Relaxed surfaces of MgPdIn (F-43m)

Miller indices refer to the conventional cell with roughly a = 6.3 Å. A slab's termination, or an adsorbate's site, needn't be the most stable one. Unless it was free, the lattice is the bulk crystal's, which may come from another functional.

A (111) slab (2 In, 2 Mg and 2 Pd atoms), relaxed in RPBE with the first 3 atoms held:
6
Lattice="4.5665 0 0 -2.2833 3.9547 0 0 0 19.9328" pbc="T T F"
In 0 2.636 6.028
Pd 2.283 1.318 6.852
Mg 0 0 7.784
In 2.283 1.318 9.6
Pd 0 0 10.488
Mg 0 2.636 11.097

A (111) slab with H added as an adsorbate (1 H, 6 In, 6 Mg and 6 Pd atoms), relaxed in RPBE with the first 9 atoms held:
19
Lattice="0 7.9095 0 -6.8498 3.9547 0 0 0 19.9328" pbc="T T F"
In -4.567 2.636 6.028
In 0 2.636 6.028
In -2.283 6.591 6.028
Pd -2.283 1.318 6.852
Pd -4.567 5.273 6.852
Pd 0 5.273 6.852
Mg 0 0 7.784
Mg -2.283 3.955 7.784
Mg -4.567 7.909 7.784
In -2.216 1.28 9.62
In -4.575 5.248 9.6
In -6.833 9.248 9.6
Pd -2.271 3.938 10.447
Pd -4.546 7.907 10.447
Pd -6.829 3.942 10.746
Mg -6.823 6.599 11.135
Mg -2.276 6.564 11.135
Mg -4.552 2.628 11.248
H -6.087 3.515 12.239

A (111) slab with H added as an adsorbate (1 H, 6 In, 6 Mg and 6 Pd atoms), relaxed in RPBE with the first 9 atoms held:
19
Lattice="0 7.9095 0 -6.8498 3.9547 0 0 0 19.9328" pbc="T T F"
Mg -4.567 2.636 6.251
Mg 0 2.636 6.251
Mg -2.283 6.591 6.251
Pd 0 0 6.852
Pd -2.283 3.955 6.852
Pd -4.567 7.909 6.852
In -2.283 1.318 7.784
In -4.567 5.273 7.784
In 0 5.273 7.784
Mg -2.296 3.973 9.55
Mg -4.557 7.889 9.55
Mg -6.827 3.968 9.554
Pd -0.002 5.28 10.509
Pd -2.278 9.223 10.509
Pd -4.545 5.286 10.61
In -0.015 2.655 11.199
In -4.558 10.524 11.199
In -2.25 6.61 11.282
H -4.226 5.47 12.229

A (111) slab with OH added as an adsorbate (1 H, 6 In, 6 Mg, 1 O and 6 Pd atoms), relaxed in RPBE with the first 9 atoms held:
20
Lattice="0 7.9095 0 -6.8498 3.9547 0 0 0 19.9328" pbc="T T F"
In -4.567 2.636 6.028
In 0 2.636 6.028
In -2.283 6.591 6.028
Pd -2.283 1.318 6.852
Pd -4.567 5.273 6.852
Pd 0 5.273 6.852
Mg 0 0 7.784
Mg -2.283 3.955 7.784
Mg -4.567 7.909 7.784
In -4.614 5.203 9.519
In -2.379 9.248 9.661
In -6.717 9.274 9.666
Pd -2.248 4.055 10.422
Pd -0.048 7.927 10.468
Pd -4.512 7.821 10.678
Mg -0.015 2.665 11.087
Mg -4.511 2.695 11.527
Mg -3.723 5.642 12.238
O -4.27 3.934 13.124
H -4.704 3.825 13.982

A (111) slab with OH added as an adsorbate (1 H, 6 In, 6 Mg, 1 O and 6 Pd atoms), relaxed in RPBE with the first 9 atoms held:
20
Lattice="0 7.9095 0 -6.8498 3.9547 0 0 0 19.9328" pbc="T T F"
In -4.567 2.636 6.028
In 0 2.636 6.028
In -2.283 6.591 6.028
Pd -2.283 1.318 6.852
Pd -4.567 5.273 6.852
Pd 0 5.273 6.852
Mg 0 0 7.784
Mg -2.283 3.955 7.784
Mg -4.567 7.909 7.784
In -2.347 1.357 9.623
In -4.567 5.198 9.622
In -6.786 9.266 9.623
Pd -2.251 3.97 10.451
Pd -4.567 7.889 10.463
Pd -0.032 7.924 10.451
Mg -6.844 6.588 11.099
Mg -2.289 6.588 11.099
Mg -4.567 2.642 11.61
O -4.567 3.003 13.431
H -4.567 10.344 14.21

A (111) slab (6 In, 6 Mg and 6 Pd atoms), relaxed in RPBE with the first 9 atoms held:
18
Lattice="0 7.9095 0 -6.8498 3.9547 0 0 0 19.9328" pbc="T T F"
In -4.567 2.636 6.028
In 0 2.636 6.028
In -2.283 6.591 6.028
Pd -2.283 1.318 6.852
Pd -4.567 5.273 6.852
Pd 0 5.273 6.852
Mg 0 0 7.784
Mg -2.283 3.955 7.784
Mg -4.567 7.909 7.784
In -2.281 1.321 9.598
In -4.571 5.275 9.598
In -0.001 5.269 9.598
Pd -2.286 3.956 10.46
Pd -4.566 7.911 10.461
Pd -0.001 7.908 10.461
Mg -4.567 2.637 11.027
Mg -0.001 2.637 11.023
Mg -2.284 6.591 11.027
